Relaxed surfaces of Hf2Se (P63/mmc)

Miller indices refer to the conventional cell with roughly a = 3.4 Å, c = 12.2 Å. A slab's termination, or an adsorbate's site, needn't be the most stable one. Unless it was free, the lattice is the bulk crystal's, which may come from another functional.

A (0001) slab with N added as an adsorbate (16 Hf, 1 N and 8 Se atoms), relaxed in RPBE with the first 14 atoms held:
25
Lattice="3.4733 6.016 0 -3.4733 6.016 0 0 0 27.3946" pbc="T T F"
Se 0 0.097 6.387
Se 0 6.113 6.387
Hf -1.737 4.982 8.119
Hf 1.737 4.982 8.119
Hf 0 2.007 8.213
Hf 0 8.023 8.213
Hf 0 4.008 10.507
Hf -1.737 6.978 10.512
Hf 1.737 6.978 10.512
Hf 0 10.024 10.507
Se -1.737 9.001 12.431
Se 1.737 9.001 12.431
Se 0 5.993 12.463
Se 0 12.009 12.463
Hf -0.003 3.961 14.346
Hf 1.737 6.978 14.41
Hf -1.735 7.058 14.379
Hf 0.002 9.978 14.352
Hf -1.73 5.029 16.594
N 1.741 6.89 16.637
Hf 1.724 4.854 16.731
Hf -0.024 2.069 16.838
Hf 0.024 8.079 16.842
Se -1.737 3.451 18.598
Se -1.736 8.951 18.677

A (0001) slab (16 Hf and 8 Se atoms), relaxed in RPBE with the first 14 atoms held:
24
Lattice="3.4733 6.016 0 -3.4733 6.016 0 0 0 27.3946" pbc="T T F"
Se 0 0.097 6.387
Se 0 6.113 6.387
Hf -1.737 4.982 8.119
Hf 1.737 4.982 8.119
Hf 0 2.007 8.213
Hf 0 8.023 8.213
Hf 0 4.008 10.507
Hf -1.737 6.978 10.512
Hf 1.737 6.978 10.512
Hf 0 10.024 10.507
Se -1.737 9.001 12.431
Se 1.737 9.001 12.431
Se 0 5.993 12.463
Se 0 12.009 12.463
Hf -0.001 3.969 14.383
Hf -1.736 7.016 14.387
Hf 1.736 7.016 14.386
Hf 0.001 9.986 14.385
Hf -1.733 5.019 16.682
Hf 1.733 5.018 16.679
Hf -0.001 1.976 16.775
Hf 0.001 7.991 16.777
Se -1.736 3.104 18.507
Se 1.736 3.109 18.503

A (0001) slab with O added as an adsorbate (16 Hf, 1 O and 8 Se atoms), relaxed in RPBE with the first 14 atoms held:
25
Lattice="3.4733 6.016 0 -3.4733 6.016 0 0 0 27.3946" pbc="T T F"
Se 0 0.097 6.387
Se 0 6.113 6.387
Hf -1.737 4.982 8.119
Hf 1.737 4.982 8.119
Hf 0 2.007 8.213
Hf 0 8.023 8.213
Hf 0 4.008 10.507
Hf -1.737 6.978 10.512
Hf 1.737 6.978 10.512
Hf 0 10.024 10.507
Se -1.737 9.001 12.431
Se 1.737 9.001 12.431
Se 0 5.993 12.463
Se 0 12.009 12.463
Hf 0 9.996 14.336
Hf 0 3.955 14.385
Hf -1.754 7.013 14.377
Hf 1.754 7.013 14.377
Hf -1.861 4.992 16.749
Hf 1.861 4.992 16.749
Hf 0 8.027 16.721
Hf -0.001 1.854 16.92
O 0 11.96 17.659
Se -1.706 9.034 18.561
Se 1.706 9.035 18.562

A (0001) slab with O added as an adsorbate (16 Hf, 1 O and 8 Se atoms), relaxed in RPBE with the first 14 atoms held:
25
Lattice="3.4733 6.016 0 -3.4733 6.016 0 0 0 27.3946" pbc="T T F"
Se 0 0.097 6.387
Se 0 6.113 6.387
Hf -1.737 4.982 8.119
Hf 1.737 4.982 8.119
Hf 0 2.007 8.213
Hf 0 8.023 8.213
Hf 0 4.008 10.507
Hf -1.737 6.978 10.512
Hf 1.737 6.978 10.512
Hf 0 10.024 10.507
Se -1.737 9.001 12.431
Se 1.737 9.001 12.431
Se 0 5.993 12.463
Se 0 12.009 12.463
Hf 0.018 3.97 14.372
Hf -1.737 6.99 14.362
Hf 1.737 7.034 14.388
Hf -0.018 9.986 14.372
Hf 1.737 5.028 16.65
O -1.737 6.908 16.587
Hf -1.737 4.855 16.706
Hf -0.028 2.044 16.81
Hf 0.028 8.06 16.81
Se 1.737 3.297 18.568
Se 1.737 9.014 18.629
